Relaxed structures from a DFT study of a vacancy of Mg in MgO (Fm-3m)

They can include metastable forms, forms that only their symmetry keeps from distorting, and reference structures, such as a clean host or a free molecule. Many lattices were held, and may come from another functional. Learned potentials proposed many of the starting structures, and made any amorphous part.

A supercell with the defect (79 Mg and 80 O atoms, charge -1, net moment 1 μB), relaxed in HSE06:
159
Lattice="4.2038 8.4076 -8.4076 8.4076 8.4076 4.2038 8.4076 -8.4076 4.2038" pbc="T T T"
Mg 4.203 6.372 -6.375
Mg 6.245 8.409 -6.365
O 8.411 4.203 -6.3
O 6.305 6.311 -6.306
O 8.426 8.408 -6.292
Mg 10.468 2.039 -4.205
O 8.383 2.118 -4.205
Mg 4.2 4.215 -4.213
O 6.302 4.209 -4.204
Mg 8.399 4.201 -4.208
O 10.538 4.183 -4.205
O 4.2 6.296 -4.186
Mg 6.293 6.314 -4.214
O 8.413 6.298 -4.206
Mg 10.497 6.32 -4.207
O 6.316 8.409 -4.187
Mg 8.396 8.408 -4.213
O 10.511 8.409 -4.202
O 8.404 10.511 -4.206
Mg 10.506 10.514 -4.205
O 10.495 12.596 -4.206
Mg 10.569 0.001 -2.163
O 8.39 0.001 -2.091
Mg 12.611 2.04 -2.06
O 2.097 2.104 -2.097
Mg 4.205 2.094 -2.102
O 6.306 2.106 -2.102
Mg 8.406 2.094 -2.102
O 10.514 2.103 -2.107
O 14.708 2.104 -2.107
O 4.199 4.2 -2.096
Mg 6.305 4.206 -2.102
O 8.412 4.2 -2.109
Mg 10.511 4.191 -2.103
O 12.611 4.184 -2.13
Mg 14.713 4.192 -2.103
O 6.306 6.302 -2.102
Mg 8.406 6.3 -2.105
O 10.516 6.299 -2.112
Mg 12.609 6.32 -2.089
O 14.704 6.3 -2.108
Mg 16.825 6.314 -2.091
Mg 6.306 8.406 -2.102
O 8.412 8.406 -2.111
Mg 10.51 8.411 -2.104
O 12.614 8.409 -2.104
Mg 14.712 8.411 -2.103
Mg 8.409 10.516 -2.109
O 10.509 10.509 -2.106
Mg 12.61 10.514 -2.099
O 14.71 10.509 -2.102
Mg 10.52 12.624 -2.115
O 12.609 12.596 -2.088
Mg 14.7 12.624 -2.112
O 12.61 0.017 -1.968
O 10.504 -4.204 0.003
Mg 6.308 -2.108 -0.001
O 8.409 -2.11 0.005
Mg 10.52 -2.094 -0.011
O 2.235 0.018 0.001
Mg 4.228 -0.008 0.002
O 6.314 -0.001 0.005
Mg 8.417 0.001 -0.012
O 10.495 0.001 0.019
Mg 12.609 -0.008 0.024
Mg 2.144 2.041 0
O 4.228 2.119 0.001
Mg 6.312 2.109 0.002
O 8.409 2.104 -0.004
Mg 10.507 2.095 0.003
O 12.61 2.119 0.024
Mg 14.713 2.094 0.001
Mg 4.212 4.202 0.004
O 6.309 4.209 -0.001
Mg 8.411 4.215 0.009
O 10.515 4.204 -0.004
Mg 12.607 4.201 0.009
O 14.707 4.2 -0.005
Mg 16.824 4.215 -0.003
Mg 6.318 6.314 0.01
O 8.411 6.296 -0.018
Mg 10.499 6.313 0.01
O 12.61 6.298 -0.005
Mg 14.71 6.3 0.001
O 16.797 6.296 -0.004
Mg 18.985 6.371 -0.001
Mg 8.41 8.399 -0.025
O 10.523 8.408 -0.019
Mg 12.602 8.408 0.012
O 14.704 8.406 -0.005
Mg 16.79 8.399 -0.002
O 18.782 8.424 -0.001
Mg 10.511 10.503 -0.004
O 12.61 10.511 0.004
Mg 14.706 10.516 -0.002
O 8.408 8.425 1.968
Mg 6.307 -4.217 2.103
O 8.408 -4.223 2.13
Mg 10.508 -4.216 2.102
Mg 4.193 -2.094 2.091
O 6.315 -2.108 2.108
Mg 8.41 -2.088 2.089
O 10.503 -2.108 2.111
Mg 12.612 -2.108 2.104
Mg 6.307 0.003 2.103
O 8.405 0.002 2.103
Mg 10.508 0.003 2.103
O 12.607 -0.001 2.11
Mg 4.207 2.095 2.104
O 6.309 2.102 2.102
Mg 8.409 2.107 2.098
O 10.509 2.102 2.105
Mg 12.61 2.109 2.108
O 14.713 2.106 2.102
Mg 6.318 4.216 2.112
O 8.41 4.189 2.087
Mg 10.499 4.216 2.114
O 12.611 4.209 2.105
Mg 14.713 4.206 2.102
O 16.815 4.209 2.098
O 6.306 6.311 2.101
O 10.51 6.311 2.103
Mg 12.601 6.314 2.114
O 14.713 6.302 2.102
Mg 16.825 6.314 2.089
O 18.917 6.311 2.101
O 12.628 8.409 2.091
Mg 14.713 8.406 2.102
Mg 8.408 6.372 2.17
Mg 10.45 8.409 2.162
O 8.406 -6.299 4.204
O 10.483 -4.222 4.204
Mg 8.409 -4.084 4.204
O 8.408 -2.077 4.204
Mg 10.523 -2.088 4.206
O 12.607 -2.109 4.205
Mg 8.408 0.012 4.204
O 10.508 0.002 4.201
Mg 12.623 0.001 4.213
O 14.703 0.001 4.186
O 8.408 2.095 4.204
Mg 10.513 2.107 4.205
O 12.615 2.104 4.205
Mg 14.713 2.093 4.203
O 16.817 2.119 4.18
Mg 8.407 4.192 4.204
O 10.524 4.188 4.206
Mg 12.602 4.215 4.207
O 14.72 4.2 4.208
Mg 16.819 4.201 4.195
O 8.407 6.172 4.204
O 12.629 6.296 4.208
Mg 10.441 6.372 4.205
O 12.608 -4.204 6.3
O 12.592 0 6.291
Mg 16.816 2.04 6.263
Mg 12.608 2.095 6.303
O 14.718 2.103 6.31
Mg 14.774 0.001 6.365
